Relaxed point defects in Sr4Bi6Se13 (P21/m)

Each is one defect in a periodic cell, named by the atoms that it adds and removes. Nearby atoms may have rearranged, and its site needn't be the most stable one. Unless it was free, the lattice is the bulk crystal's, which may come from another functional.

Sr in place of one Bi atom (Bi47Se104Sr33, charge -1), relaxed in r2SCAN+rVV10:
184
Lattice="0 -16.9116 0 -17.0455 0 0.0075 0.1946 0 -18.5145" pbc="T T T"
Se -9.54 -13.744 -18.183
Se -9.511 -5.303 -18.157
Se -9.543 -1.034 -18.181
Bi -5.426 -13.74 -18.108
Se -9.529 -9.491 -18.128
Bi -5.425 -9.51 -18.118
Bi -5.424 -5.285 -18.117
Bi -5.424 -1.057 -18.106
Se -3.213 -15.864 -17.457
Se -3.215 -11.634 -17.458
Se -3.213 -7.405 -17.461
Se -3.213 -3.176 -17.448
Bi -1.256 -13.731 -17.072
Bi -1.244 -9.515 -17.078
Bi -1.245 -5.288 -17.075
Bi -1.256 -1.074 -17.065
Se -16.194 -15.86 -16.8
Se -16.185 -11.629 -16.829
Se -16.185 -7.404 -16.834
Se -16.184 -3.177 -16.83
Bi -13.908 -13.736 -16.295
Bi -13.916 -9.522 -16.299
Bi -13.918 -5.297 -16.299
Bi -13.906 -1.084 -16.293
Se -12.097 -15.862 -15.912
Se -12.087 -11.628 -15.911
Se -12.098 -7.404 -15.907
Se -12.086 -3.187 -15.909
Sr -8.63 -15.859 -15.573
Sr -8.623 -11.622 -15.57
Sr -8.618 -7.403 -15.585
Sr -8.623 -3.184 -15.574
Se -6.264 -13.745 -15.464
Se -6.255 -9.517 -15.464
Se -6.252 -5.286 -15.469
Se -6.266 -1.062 -15.462
Se -1.847 -13.742 -14.386
Se -1.842 -9.515 -14.395
Se -1.841 -5.29 -14.392
Se -1.846 -1.062 -14.38
Sr -4.241 -7.403 -14.252
Sr -4.24 -15.858 -14.25
Sr -4.24 -11.629 -14.249
Sr -4.239 -3.175 -14.246
Sr -16.72 -15.858 -13.785
Sr -16.719 -11.632 -13.797
Sr -16.718 -7.404 -13.797
Sr -16.717 -3.174 -13.797
Se -14.487 -13.743 -13.622
Se -10.186 -13.741 -13.623
Se -14.488 -9.517 -13.627
Se -10.185 -9.512 -13.621
Se -14.489 -5.29 -13.627
Se -10.184 -5.29 -13.623
Se -14.487 -1.062 -13.622
Se -10.186 -1.063 -13.624
Sr -12.316 -15.857 -12.585
Sr -12.313 -11.627 -12.582
Sr -12.312 -7.401 -12.582
Sr -12.313 -3.176 -12.582
Se -7.033 -15.856 -12.541
Se -7.031 -11.626 -12.545
Se -7.028 -7.399 -12.546
Se -7.031 -3.174 -12.545
Se -3.887 -13.742 -11.592
Se -3.88 -9.513 -11.591
Se -3.881 -5.284 -11.591
Se -3.888 -1.054 -11.591
Bi -8.565 -13.737 -11.445
Bi -8.567 -9.511 -11.441
Bi -8.567 -5.286 -11.441
Bi -8.565 -1.061 -11.445
Se -0.279 -15.854 -10.863
Se -0.278 -11.625 -10.874
Se -0.276 -7.399 -10.869
Se -0.279 -3.172 -10.874
Se -13.615 -13.741 -10.397
Se -13.62 -9.509 -10.399
Se -13.619 -5.288 -10.398
Se -13.616 -1.057 -10.398
Bi -5.229 -15.853 -10.078
Bi -5.228 -11.626 -10.079
Bi -5.23 -7.397 -10.083
Bi -5.228 -3.168 -10.078
Se -10.217 -15.857 -9.98
Se -10.22 -11.615 -9.976
Se -10.231 -7.401 -9.969
Se -10.221 -3.187 -9.977
Bi -1.722 -13.737 -9.579
Bi -1.723 -9.513 -9.577
Bi -1.723 -5.285 -9.578
Bi -1.722 -1.06 -9.579
Bi -15.135 -15.856 -8.9
Bi -15.138 -11.63 -8.913
Bi -15.14 -7.401 -8.908
Bi -15.137 -3.171 -8.913
Se -6.637 -13.738 -8.532
Se -6.637 -9.512 -8.531
Se -6.639 -5.284 -8.533
Se -6.637 -1.057 -8.532
Bi -11.624 -13.752 -8.424
Bi -11.636 -9.519 -8.416
Bi -11.635 -5.284 -8.416
Bi -11.625 -1.052 -8.424
Se -3.245 -15.855 -8.094
Se -3.247 -11.625 -8.093
Se -3.249 -7.4 -8.098
Se -3.246 -3.175 -8.094
Se -16.592 -13.735 -7.623
Se -16.585 -9.515 -7.618
Se -16.585 -5.285 -7.618
Se -16.592 -1.065 -7.623
Bi -8.299 -11.632 -7.052
Bi -8.304 -7.4 -7.064
Bi -8.301 -3.167 -7.053
Bi -8.302 -15.855 -7.049
Se -12.94 -15.856 -6.943
Se -12.976 -11.636 -6.905
Se -12.977 -7.4 -6.902
Se -12.976 -3.164 -6.905
Se -9.831 -9.516 -5.954
Se -9.831 -5.282 -5.952
Se -9.836 -13.742 -5.947
Sr -4.546 -13.736 -5.904
Sr -4.55 -9.514 -5.897
Sr -4.55 -5.282 -5.904
Se -9.837 -1.054 -5.947
Sr -4.547 -1.058 -5.904
Se -6.68 -15.852 -4.872
Se -2.383 -15.853 -4.865
Se -6.68 -11.626 -4.874
Se -2.366 -11.633 -4.864
Se -6.688 -7.398 -4.888
Se -2.383 -7.397 -4.87
Se -6.681 -3.166 -4.876
Se -2.366 -3.158 -4.864
Sr -0.108 -13.77 -4.677
Sr -0.154 -9.505 -4.69
Sr -0.153 -5.288 -4.69
Sr -0.106 -1.023 -4.677
Se -15.009 -15.851 -4.156
Sr -12.674 -13.763 -4.222
Sr -12.615 -9.509 -4.234
Sr -12.614 -5.284 -4.231
Sr -12.674 -1.028 -4.221
Se -15.019 -11.603 -4.099
Se -15.017 -7.397 -4.102
Se -15.019 -3.191 -4.098
Se -10.59 -15.85 -3.029
Se -10.598 -11.625 -3.035
Se -10.584 -7.399 -3.02
Se -10.598 -3.164 -3.036
Sr -8.236 -13.73 -2.924
Sr -8.232 -9.512 -2.917
Sr -8.231 -5.282 -2.92
Sr -8.238 -1.059 -2.924
Se -4.766 -13.745 -2.576
Se -4.799 -9.494 -2.572
Se -4.798 -5.291 -2.602
Se -4.77 -1.042 -2.573
Bi -2.935 -15.849 -2.198
Bi -2.94 -11.62 -2.196
Bi -2.973 -7.386 -2.205
Bi -2.949 -3.169 -2.2
Se -0.692 -9.485 -1.656
Se -0.693 -5.296 -1.656
Se -0.738 -13.655 -1.644
Se -0.738 -1.14 -1.646
Bi -15.609 -11.622 -1.417
Bi -15.621 -7.394 -1.426
Bi -15.613 -3.168 -1.416
Sr -15.66 -15.852 -1.267
Se -13.597 -13.627 -0.997
Se -13.641 -9.496 -1.022
Se -13.639 -5.29 -1.021
Se -13.593 -1.154 -0.997
Bi -11.445 -15.852 -0.395
Bi -11.434 -11.622 -0.392
Bi -11.411 -7.402 -0.368
Bi -11.436 -3.172 -0.395
Se -7.324 -15.862 -0.307
Se -7.333 -11.639 -0.302
Se -7.316 -7.399 -0.295
Se -7.329 -3.173 -0.305
